Relaxed structures: P63/mcm Hf5Ge3(0001) on P63mc AlN(10-10)

2 cells of Hf5Ge3(0001) on 7 of AlN(10-10), with [11-20] along [2-423]; the film is strained by +3.5% and −4.2% in the plane and +0.3% along its normal. The learned potential PET-MAD placed the film on the substrate, for up to three pairs of terminations. DFT then relaxed up to 6 Å on each side of the interface, with the rest of the substrate held and the rest of the film rigid, and the same atoms of each slab alone.

The interface (98 Al, 30 Ge, 50 Hf and 98 N atoms), relaxed in r2SCAN+rVV10:
276
Lattice="-6.2031 4.9718 0 -9.3047 -9.9436 0 0 0 44.8" pbc="T T F"
N -12.408 -6.856 6.834
N -9.306 -6.856 6.834
N -12.408 -1.884 6.834
N -9.306 -1.884 6.834
N -6.205 -1.884 6.834
N -3.103 -1.884 6.834
N -6.205 3.088 6.834
Al -12.409 -5.106 7.03
Al -9.308 -5.106 7.03
Al -6.206 -5.106 7.03
Al -9.308 -0.134 7.03
Al -6.206 -0.134 7.03
Al -3.104 -0.134 7.03
Al -6.206 4.838 7.03
Al -10.856 -7.439 7.6
Al -7.755 -7.439 7.6
Al -10.856 -2.468 7.6
Al -7.755 -2.468 7.6
Al -4.653 -2.468 7.6
Al -7.755 2.504 7.6
Al -4.653 2.504 7.6
N -13.96 -4.367 7.663
N -10.858 -4.367 7.663
N -7.757 -4.367 7.663
N -4.655 -4.367 7.663
N -7.757 0.605 7.663
N -4.655 0.605 7.663
N -1.553 0.605 7.663
N -10.857 -6.879 9.473
N -7.755 -6.879 9.473
Al -13.958 -4.994 9.509
Al -10.857 -4.994 9.509
Al -7.755 -4.994 9.509
N -10.857 -1.907 9.473
N -7.755 -1.907 9.473
N -4.654 -1.907 9.473
Al -10.857 -0.023 9.509
Al -7.755 -0.023 9.509
Al -4.654 -0.023 9.509
Al -1.552 -0.023 9.509
N -7.755 3.065 9.473
N -4.654 3.065 9.473
N -9.306 -9.357 10.36
Al -12.407 -7.454 10.356
Al -9.306 -7.454 10.356
N -12.408 -4.386 10.36
N -9.306 -4.386 10.36
N -6.205 -4.386 10.36
Al -12.407 -2.482 10.356
Al -9.306 -2.482 10.356
Al -6.204 -2.482 10.356
Al -3.103 -2.482 10.356
N -9.306 0.586 10.36
N -6.205 0.586 10.36
N -3.103 0.586 10.36
Al -6.204 2.489 10.356
N -12.406 -6.878 12.154
N -9.305 -6.878 12.154
Al -12.406 -4.98 12.154
Al -9.305 -4.98 12.154
Al -6.203 -4.98 12.154
N -12.406 -1.906 12.154
N -9.305 -1.906 12.154
N -6.203 -1.906 12.154
N -3.102 -1.906 12.154
Al -9.305 -0.008 12.154
Al -6.203 -0.008 12.154
Al -3.102 -0.008 12.154
N -6.203 3.066 12.154
Al -6.203 4.963 12.154
Al -10.856 -7.466 13.05
Al -7.754 -7.466 13.05
N -13.957 -4.392 13.05
N -10.856 -4.392 13.05
N -7.754 -4.392 13.05
N -4.652 -4.392 13.05
Al -10.856 -2.494 13.05
Al -7.754 -2.494 13.05
Al -4.652 -2.494 13.05
N -7.754 0.58 13.05
N -4.652 0.58 13.05
N -1.551 0.58 13.05
Al -7.754 2.477 13.05
Al -4.652 2.477 13.05
N -10.856 -6.878 14.84
N -7.754 -6.878 14.84
Al -13.957 -4.98 14.84
Al -10.855 -4.98 14.84
Al -7.754 -4.98 14.84
N -10.856 -1.906 14.84
N -7.754 -1.906 14.84
N -4.652 -1.906 14.84
Al -10.856 -0.008 14.84
Al -7.754 -0.008 14.84
Al -4.652 -0.008 14.84
Al -1.551 -0.008 14.84
N -7.754 3.066 14.84
N -4.652 3.066 14.84
N -9.305 -9.364 15.736
Al -9.305 -7.466 15.736
N -12.406 -4.392 15.736
N -9.305 -4.392 15.736
N -6.203 -4.392 15.736
Al -12.406 -2.494 15.736
Al -9.305 -2.494 15.736
Al -6.203 -2.494 15.736
Al -3.102 -2.494 15.736
N -9.305 0.58 15.736
N -6.203 0.58 15.736
N -3.102 0.58 15.736
Al -6.203 2.477 15.736
Al -3.102 2.477 15.736
N -12.406 -6.878 17.526
N -9.305 -6.878 17.526
Al -12.406 -4.98 17.526
Al -9.305 -4.98 17.526
Al -6.203 -4.98 17.526
N -12.406 -1.906 17.526
N -9.305 -1.906 17.526
N -6.203 -1.906 17.526
N -3.102 -1.906 17.526
Al -9.305 -0.008 17.526
Al -6.203 -0.008 17.526
Al -3.102 -0.008 17.526
N -6.203 3.066 17.526
Al -6.203 4.963 17.526
Al -10.856 -7.466 18.422
Al -7.754 -7.466 18.422
N -13.957 -4.392 18.422
N -10.856 -4.392 18.422
N -7.754 -4.392 18.422
N -4.652 -4.392 18.422
Al -10.856 -2.494 18.422
Al -7.754 -2.494 18.422
Al -4.652 -2.494 18.422
N -7.754 0.58 18.422
N -4.652 0.58 18.422
N -1.551 0.58 18.422
Al -7.754 2.477 18.422
Al -4.652 2.477 18.422
N -10.861 -6.87 20.22
N -7.758 -6.875 20.208
Al -13.965 -4.98 20.236
Al -10.875 -4.973 20.213
Al -7.732 -4.971 20.215
N -10.835 -1.909 20.215
N -7.734 -1.912 20.249
N -4.67 -1.913 20.214
Al -10.866 -0.016 20.208
Al -7.728 -0.02 20.195
Al -4.672 -0.017 20.184
Al -1.544 -0.003 20.21
N -7.752 3.069 20.221
N -4.669 3.07 20.218
N -9.306 -4.349 21.046
N -9.287 0.579 21.038
N -3.127 0.604 21.029
N -9.312 -9.35 21.136
Al -9.312 -7.463 21.104
Al -12.424 -7.439 21.122
N -6.186 -4.421 21.144
Al -12.397 -2.52 21.067
Al -3.115 -2.499 21.087
N -6.196 0.571 21.113
Al -6.204 2.482 21.148
N -12.416 -4.413 21.153
Al -9.29 -2.462 21.159
Al -6.188 -2.533 21.178
Al -3.193 -0.024 22.746
Al -9.307 -4.926 22.78
N -12.37 -1.964 22.824
Al -9.236 0.066 22.797
N -12.43 -6.862 22.926
N -9.297 -6.832 22.908
N -3.162 -1.901 22.869
Al -6.19 -0.081 22.878
N -6.211 3.112 22.933
Al -12.406 -5 23.019
Al -6.145 -5.025 22.984
N -6.167 -1.965 22.995
Al -0.062 0.016 22.959
N -9.285 -1.881 23.054
Al -7.696 -7.512 23.677
N -1.691 0.621 23.698
Al -10.867 -7.425 23.828
N -10.78 -4.507 23.828
N -7.767 -4.459 23.76
N -4.538 -4.453 23.804
Al -10.939 -2.675 23.801
N -7.725 0.649 23.754
N -4.676 0.59 23.819
Al -7.823 2.602 23.808
N -14.019 -4.388 23.899
Al -4.648 2.558 23.934
Al -7.672 -2.569 24.016
Al -4.618 -2.555 24.03
Hf -8.719 -5.66 25.33
Hf -9.739 -0.8 25.287
Hf -3.038 0.483 25.397
Hf -6.478 0.924 25.52
Hf -14.37 -4.036 26.006
Ge -12.269 -1.993 26.17
Ge -6.865 3.627 26.434
Ge -10.586 -7.234 26.604
Ge -8.426 -3.609 27.043
Hf -11.279 -4.537 27.059
Hf -3.431 -2.087 27.06
Hf -6.745 -1.509 27.099
Hf -4.148 3.011 27.103
Hf -5.664 -4.391 27.261
Ge -8.861 0.393 27.337
Ge -4.678 0.249 27.446
Hf -8.214 -6.181 28.215
Hf -1.979 0.526 28.223
Hf -10.133 -1.843 28.274
Hf -6.766 1.656 28.397
Ge -9.977 -4.272 29.647
Ge -9.212 -8.248 29.745
Ge -7.72 -0.745 29.722
Ge -4.257 1.75 29.734
Hf -11.405 -6.52 29.782
Ge -5.891 -5.654 29.801
Hf -7.33 -3.376 29.757
Ge -2.249 -1.716 29.799
Hf -3.715 -3.964 29.87
Hf -12.627 -3.5 29.862
Hf -4.943 -1.011 29.886
Hf -5.564 4.091 29.886
Hf -8.306 -6.047 31.15
Hf -6.756 1.411 31.15
Hf -9.908 -1.87 31.151
Hf -2.154 0.616 31.151
Ge -10.558 -7.128 32.534
Hf -10.974 -4.534 32.531
Hf -5.595 -4.482 32.531
Hf -14.53 -3.93 32.531
Ge -8.239 -3.668 32.529
Ge -12.371 -2.266 32.53
Hf -3.22 -2.048 32.531
Hf -6.776 -1.444 32.531
Ge -4.617 0.22 32.53
Ge -9.007 0.329 32.534
Hf -4.044 2.976 32.531
Ge -6.689 3.789 32.529
Hf -8.312 -6.05 33.936
Hf -9.91 -1.88 33.935
Hf -2.156 0.606 33.935
Hf -6.762 1.407 33.936
Ge -9.234 -8.231 35.333
Hf -11.445 -6.488 35.268
Ge -5.855 -5.699 35.311
Ge -9.972 -4.246 35.326
Hf -12.65 -3.501 35.26
Hf -7.253 -3.394 35.283
Ge -2.218 -1.76 35.326
Hf -4.896 -1.015 35.26
Ge -7.683 -0.774 35.333
Hf -9.894 0.97 35.268
Ge -4.304 1.758 35.311
Hf -5.702 4.064 35.283
Hf -8.34 -6.013 36.849
Hf -6.789 1.445 36.849
Hf -9.882 -1.895 36.852
Hf -2.128 0.591 36.852
Hf -5.575 -4.4 37.84
Hf -4.024 3.057 37.84
Hf -11.09 -4.566 37.943
Hf -14.474 -3.965 37.931
Ge -12.376 -2.226 37.947
Hf -3.336 -2.081 37.943
Hf -6.72 -1.479 37.931
Ge -4.623 0.26 37.947
Ge -10.567 -7.138 38.036
Ge -9.016 0.32 38.036
Ge -8.213 -3.66 38.094
Ge -6.663 3.798 38.094

The strained slab of P63/mcm Hf5Ge3(0001) alone (30 Ge and 50 Hf atoms), relaxed in r2SCAN+rVV10:
80
Lattice="-6.2031 4.9718 0 -9.3047 -9.9436 0 0 0 25.6" pbc="T T F"
Hf -8.509 -5.792 6.539
Hf -9.819 -1.918 6.527
Hf -2.065 0.571 6.527
Hf -6.957 1.663 6.54
Ge -12.368 -1.967 7.457
Ge -4.613 0.518 7.457
Ge -10.531 -7.04 7.772
Ge -8.98 0.416 7.771
Ge -8.195 -3.519 7.944
Ge -6.645 3.938 7.941
Hf -11.039 -4.368 8.041
Hf -3.285 -1.883 8.042
Hf -8.238 -8.744 8.145
Hf -6.686 -1.287 8.146
Hf -13.289 -6.719 8.232
Hf -5.535 -4.233 8.233
Hf -8.259 -5.928 9.303
Hf -9.944 -1.707 9.294
Hf -2.19 0.779 9.294
Hf -6.709 1.529 9.303
Ge -9.225 -8.103 10.729
Ge -9.965 -4.105 10.686
Ge -2.211 -1.619 10.687
Ge -7.674 -0.646 10.729
Hf -11.411 -6.343 10.763
Ge -5.843 -5.521 10.758
Hf -3.656 -3.857 10.763
Hf -12.639 -3.339 10.766
Hf -7.272 -3.246 10.772
Hf -4.885 -0.854 10.766
Ge -4.292 1.937 10.757
Hf -5.721 4.212 10.772
Hf -8.309 -5.91 12.112
Hf -9.91 -1.733 12.114
Hf -2.156 0.753 12.114
Hf -6.758 1.547 12.112
Hf -8.329 -8.764 13.494
Ge -10.56 -6.992 13.497
Hf -10.976 -4.397 13.494
Hf -5.597 -4.345 13.494
Ge -8.241 -3.532 13.491
Ge -12.373 -2.129 13.492
Hf -3.222 -1.911 13.494
Hf -6.778 -1.307 13.494
Ge -4.619 0.357 13.492
Ge -9.009 0.466 13.497
Hf -4.046 3.113 13.494
Ge -6.691 3.926 13.491
Hf -8.314 -5.914 14.899
Hf -9.912 -1.743 14.898
Hf -2.158 0.743 14.898
Hf -6.764 1.544 14.899
Hf -11.447 -6.351 16.231
Hf -3.693 -3.865 16.231
Hf -12.652 -3.364 16.223
Hf -7.255 -3.257 16.246
Hf -4.898 -0.878 16.223
Hf -5.704 4.2 16.246
Ge -9.236 -8.094 16.296
Ge -5.857 -5.563 16.273
Ge -9.974 -4.109 16.289
Ge -2.22 -1.623 16.289
Ge -7.685 -0.637 16.296
Ge -4.306 1.895 16.273
Hf -8.342 -5.876 17.811
Hf -9.884 -1.758 17.815
Hf -2.13 0.727 17.815
Hf -6.791 1.582 17.811
Hf -5.577 -4.264 18.803
Hf -4.026 3.194 18.803
Hf -8.273 -8.8 18.893
Hf -11.092 -4.43 18.906
Ge -12.379 -2.089 18.91
Hf -3.338 -1.944 18.906
Hf -6.722 -1.342 18.893
Ge -4.625 0.397 18.91
Ge -10.569 -7.001 18.999
Ge -9.018 0.457 18.999
Ge -8.215 -3.523 19.056
Ge -6.665 3.934 19.056

The interface (98 Al, 30 Ge, 50 Hf and 98 N atoms), relaxed in r2SCAN+rVV10:
276
Lattice="-6.2031 4.9718 0 -9.3047 -9.9436 0 0 0 44.8" pbc="T T F"
N -12.408 -6.856 6.602
N -9.306 -6.856 6.602
N -12.408 -1.884 6.602
N -9.306 -1.884 6.602
N -6.205 -1.884 6.602
N -3.103 -1.884 6.602
N -6.205 3.088 6.602
Al -12.409 -5.106 6.798
Al -9.308 -5.106 6.798
Al -6.206 -5.106 6.798
Al -9.308 -0.134 6.798
Al -6.206 -0.134 6.798
Al -3.104 -0.134 6.798
Al -6.206 4.838 6.798
Al -10.856 -7.439 7.368
Al -7.755 -7.439 7.368
N -13.96 -4.367 7.431
N -10.858 -4.367 7.431
N -7.757 -4.367 7.431
N -4.655 -4.367 7.431
Al -10.856 -2.468 7.368
Al -7.755 -2.468 7.368
Al -4.653 -2.468 7.368
N -7.757 0.605 7.431
N -4.655 0.605 7.431
N -1.553 0.605 7.431
Al -7.755 2.504 7.368
Al -4.653 2.504 7.368
N -10.857 -6.879 9.241
N -7.755 -6.879 9.241
N -10.857 -1.907 9.241
N -7.755 -1.907 9.241
N -4.654 -1.907 9.241
N -7.755 3.065 9.241
N -4.654 3.065 9.241
Al -13.958 -4.994 9.277
Al -10.857 -4.994 9.277
Al -7.755 -4.994 9.277
Al -10.857 -0.023 9.277
Al -7.755 -0.023 9.277
Al -4.654 -0.023 9.277
Al -1.552 -0.023 9.277
N -9.306 -9.357 10.128
Al -12.407 -7.454 10.124
Al -9.306 -7.454 10.124
N -12.408 -4.386 10.128
N -9.306 -4.386 10.128
N -6.205 -4.386 10.128
Al -12.407 -2.482 10.124
Al -9.306 -2.482 10.124
Al -6.204 -2.482 10.124
Al -3.103 -2.482 10.124
N -9.306 0.586 10.128
N -6.205 0.586 10.128
N -3.103 0.586 10.128
Al -6.204 2.489 10.124
N -12.406 -6.878 11.922
N -9.305 -6.878 11.922
Al -12.406 -4.98 11.922
Al -9.305 -4.98 11.922
Al -6.203 -4.98 11.922
N -12.406 -1.906 11.922
N -9.305 -1.906 11.922
N -6.203 -1.906 11.922
N -3.102 -1.906 11.922
Al -9.305 -0.008 11.922
Al -6.203 -0.008 11.922
Al -3.102 -0.008 11.922
N -6.203 3.066 11.922
Al -6.203 4.963 11.922
Al -10.856 -7.466 12.817
Al -7.754 -7.466 12.817
N -13.957 -4.392 12.817
N -10.856 -4.392 12.817
N -7.754 -4.392 12.817
N -4.652 -4.392 12.817
Al -10.856 -2.494 12.817
Al -7.754 -2.494 12.817
Al -4.652 -2.494 12.817
N -7.754 0.58 12.817
N -4.652 0.58 12.817
N -1.551 0.58 12.817
Al -7.754 2.477 12.817
Al -4.652 2.477 12.817
N -10.856 -6.878 14.608
N -7.754 -6.878 14.608
Al -13.957 -4.98 14.608
Al -10.855 -4.98 14.608
Al -7.754 -4.98 14.608
N -10.856 -1.906 14.608
N -7.754 -1.906 14.608
N -4.652 -1.906 14.608
Al -10.856 -0.008 14.608
Al -7.754 -0.008 14.608
Al -4.652 -0.008 14.608
Al -1.551 -0.008 14.608
N -7.754 3.066 14.608
N -4.652 3.066 14.608
N -9.305 -9.364 15.504
Al -9.305 -7.466 15.504
N -12.406 -4.392 15.504
N -9.305 -4.392 15.504
N -6.203 -4.392 15.504
Al -12.406 -2.494 15.504
Al -9.305 -2.494 15.504
Al -6.203 -2.494 15.504
Al -3.102 -2.494 15.504
N -9.305 0.58 15.504
N -6.203 0.58 15.504
N -3.102 0.58 15.504
Al -6.203 2.477 15.504
Al -3.102 2.477 15.504
N -12.406 -6.878 17.294
N -9.305 -6.878 17.294
Al -12.406 -4.98 17.294
Al -9.305 -4.98 17.294
Al -6.203 -4.98 17.294
N -12.406 -1.906 17.294
N -9.305 -1.906 17.294
N -6.203 -1.906 17.294
N -3.102 -1.906 17.294
Al -9.305 -0.008 17.294
Al -6.203 -0.008 17.294
Al -3.102 -0.008 17.294
N -6.203 3.066 17.294
Al -6.203 4.963 17.294
Al -10.856 -7.466 18.189
Al -7.754 -7.466 18.189
N -13.957 -4.392 18.189
N -10.856 -4.392 18.189
N -7.754 -4.392 18.189
N -4.652 -4.392 18.189
Al -10.856 -2.494 18.189
Al -7.754 -2.494 18.189
Al -4.652 -2.494 18.189
N -7.754 0.58 18.189
N -4.652 0.58 18.189
N -1.551 0.58 18.189
Al -7.754 2.477 18.189
Al -4.652 2.477 18.189
N -10.86 -6.874 19.969
N -7.743 -6.874 19.986
Al -13.956 -4.976 19.975
Al -10.865 -4.978 19.977
Al -7.749 -4.97 19.984
N -10.849 -1.904 19.979
N -7.746 -1.905 19.994
N -4.661 -1.904 20
Al -10.842 -0.004 19.987
Al -7.752 -0.005 20.001
Al -4.659 -0.006 19.983
Al -1.56 -0.009 19.976
N -7.763 3.063 19.988
N -4.658 3.073 19.977
N -9.306 -9.356 20.836
Al -9.308 -7.47 20.848
N -9.322 -4.396 20.843
N -12.414 -4.39 20.884
N -6.186 -4.387 20.853
Al -12.391 -2.499 20.873
Al -9.304 -2.502 20.877
Al -6.209 -2.497 20.914
Al -3.11 -2.508 20.888
N -9.299 0.572 20.905
N -6.194 0.588 20.894
N -3.111 0.596 20.855
Al -6.204 2.483 20.872
Al -3.102 2.486 20.859
Al -9.311 -9.885 22.632
N -9.314 -6.914 22.637
N -12.403 -6.847 22.643
Al -9.274 -5.038 22.626
Al -12.426 -4.967 22.692
Al -6.188 -4.996 22.656
N -12.341 -1.93 22.69
N -9.302 -1.917 22.682
N -3.125 -1.839 22.67
Al -9.306 -0.011 22.741
Al -6.206 0.049 22.721
Al -3.126 0.043 22.652
N -6.199 3.146 22.658
N -6.247 -1.844 22.771
N -7.746 -4.467 23.39
Al -7.731 -7.4 23.529
N -10.825 -4.516 23.539
N -4.675 -4.329 23.486
Al -7.8 -2.68 23.525
N -1.565 0.619 23.459
N -7.751 0.719 23.489
Al -7.751 2.574 23.523
Al -4.654 2.591 23.528
Al -10.86 -7.452 23.581
N -14 -4.337 23.553
Al -10.81 -2.618 23.573
Al -4.658 -2.448 23.592
N -4.63 0.712 23.56
Ge -1.568 -0.127 25.358
Ge -5.05 -4.198 25.509
Ge -7.314 0.748 25.507
Hf -10.816 -4.777 25.63
Hf -14.14 -4.303 25.667
Hf -4.428 0.594 25.655
Ge -8.575 -6.662 25.935
Ge -12.887 -6.624 25.921
Ge -9.325 -2.514 25.898
Hf -6.332 -1.697 26.099
Hf -12.02 -1.959 26.221
Hf -3.211 -2.175 26.258
Hf -7.51 -4.358 26.816
Hf -6.266 2.946 26.855
Hf -10.788 -7.923 26.961
Hf -9.276 -0.167 27.133
Ge -9.886 -5.598 28.436
Ge -3.974 1.832 28.427
Ge -9.137 -9.623 28.495
Hf -7.7 -7.358 28.632
Ge -5.52 -5.645 28.644
Hf -12.659 -5.375 28.557
Hf -10.272 -2.976 28.598
Ge -7.58 -2.099 28.558
Ge -8.277 1.888 28.648
Hf -4.904 -2.896 28.745
Hf -2.596 -0.482 28.719
Hf -6.05 0.1 28.691
Hf -10.802 -7.76 29.887
Hf -7.698 -4.481 29.893
Hf -6.067 2.969 29.91
Hf -9.237 -0.325 29.971
Ge -8.551 -6.689 31.358
Ge -12.941 -6.58 31.354
Hf -10.782 -4.916 31.355
Hf -14.338 -4.311 31.355
Ge -5.187 -4.094 31.354
Ge -9.319 -2.691 31.353
Hf -3.028 -2.43 31.355
Hf -11.963 -1.878 31.355
Hf -6.584 -1.825 31.355
Ge -1.565 -0.205 31.353
Hf -4.209 0.608 31.355
Ge -7 0.769 31.358
Hf -10.803 -7.772 32.735
Hf -7.649 -4.487 32.735
Hf -9.252 -0.314 32.735
Hf -6.098 2.971 32.735
Ge -9.146 -9.574 34.122
Hf -7.695 -7.34 34.135
Ge -5.512 -5.683 34.1
Ge -9.888 -5.579 34.119
Hf -12.69 -5.407 34.139
Hf -10.289 -2.977 34.131
Hf -4.937 -2.921 34.139
Ge -7.595 -2.116 34.122
Hf -2.535 -0.491 34.131
Hf -6.144 0.117 34.135
Ge -3.961 1.775 34.1
Ge -8.337 1.878 34.119
Hf -10.808 -7.775 35.542
Hf -7.644 -4.497 35.545
Hf -9.258 -0.317 35.542
Hf -6.093 2.961 35.545
Hf -10.816 -4.899 36.721
Hf -3.062 -2.413 36.721
Hf -11.976 -1.913 36.66
Hf -4.222 0.573 36.66
Hf -14.314 -4.304 36.751
Hf -6.56 -1.818 36.751
Ge -8.579 -6.655 37.045
Ge -12.953 -6.645 37.017
Ge -5.199 -4.159 37.017
Ge -7.028 0.803 37.045
Ge -9.301 -2.682 37.062
Ge -1.547 -0.196 37.062
Hf -10.768 -7.728 38.3
Hf -7.628 -4.438 38.303
Hf -9.217 -0.271 38.3
Hf -6.077 3.019 38.303

The strained slab of P63/mcm Hf5Ge3(0001) alone (30 Ge and 50 Hf atoms), relaxed in r2SCAN+rVV10:
80
Lattice="-6.2031 4.9718 0 -9.3047 -9.9436 0 0 0 25.6" pbc="T T F"
Ge -8.518 -6.668 6.514
Ge -9.363 -2.67 6.483
Ge -1.609 -0.184 6.484
Ge -6.968 0.789 6.514
Ge -12.927 -6.533 6.578
Ge -5.173 -4.047 6.578
Hf -14.341 -4.287 6.726
Hf -6.586 -1.801 6.726
Hf -10.793 -4.878 6.769
Hf -3.039 -2.392 6.769
Hf -11.984 -1.887 6.83
Hf -4.23 0.599 6.83
Hf -10.775 -7.756 7.759
Hf -7.66 -4.445 7.753
Hf -9.225 -0.299 7.759
Hf -6.109 3.012 7.753
Ge -9.145 -9.55 9.325
Ge -9.874 -5.564 9.327
Ge -7.594 -2.093 9.325
Ge -8.323 1.894 9.326
Hf -7.674 -7.31 9.382
Ge -5.507 -5.619 9.353
Hf -12.674 -5.358 9.365
Hf -10.302 -2.946 9.37
Hf -4.92 -2.872 9.365
Hf -2.548 -0.46 9.37
Hf -6.123 0.148 9.383
Ge -3.956 1.838 9.353
Hf -10.803 -7.744 10.695
Hf -7.665 -4.462 10.697
Hf -9.252 -0.286 10.695
Hf -6.114 2.996 10.697
Ge -8.559 -6.66 12.113
Ge -12.949 -6.551 12.109
Hf -10.789 -4.887 12.111
Hf -14.346 -4.282 12.111
Ge -5.195 -4.065 12.109
Ge -9.326 -2.662 12.108
Hf -3.035 -2.401 12.111
Hf -11.97 -1.849 12.111
Hf -6.592 -1.796 12.111
Ge -1.572 -0.176 12.108
Hf -4.217 0.637 12.111
Ge -7.008 0.798 12.113
Hf -10.81 -7.743 13.49
Hf -7.657 -4.458 13.49
Hf -9.26 -0.285 13.49
Hf -6.106 3 13.49
Ge -9.153 -9.545 14.878
Hf -7.702 -7.311 14.89
Ge -5.52 -5.654 14.855
Ge -9.896 -5.55 14.875
Hf -12.698 -5.378 14.894
Hf -10.296 -2.948 14.887
Hf -4.944 -2.892 14.894
Ge -7.602 -2.087 14.878
Hf -2.542 -0.462 14.887
Hf -6.152 0.147 14.89
Ge -3.969 1.804 14.855
Ge -8.345 1.908 14.875
Hf -10.816 -7.746 16.298
Hf -7.651 -4.468 16.3
Hf -9.265 -0.288 16.298
Hf -6.101 2.99 16.3
Hf -11.983 -1.884 17.415
Hf -4.23 0.602 17.415
Hf -10.824 -4.87 17.476
Hf -14.321 -4.275 17.506
Hf -3.07 -2.384 17.476
Hf -6.568 -1.789 17.506
Ge -12.96 -6.616 17.772
Ge -8.586 -6.625 17.8
Ge -5.206 -4.13 17.772
Ge -9.308 -2.653 17.817
Ge -1.554 -0.167 17.817
Ge -7.035 0.832 17.8
Hf -10.776 -7.699 19.055
Hf -7.635 -4.409 19.058
Hf -9.225 -0.242 19.055
Hf -6.085 3.048 19.058
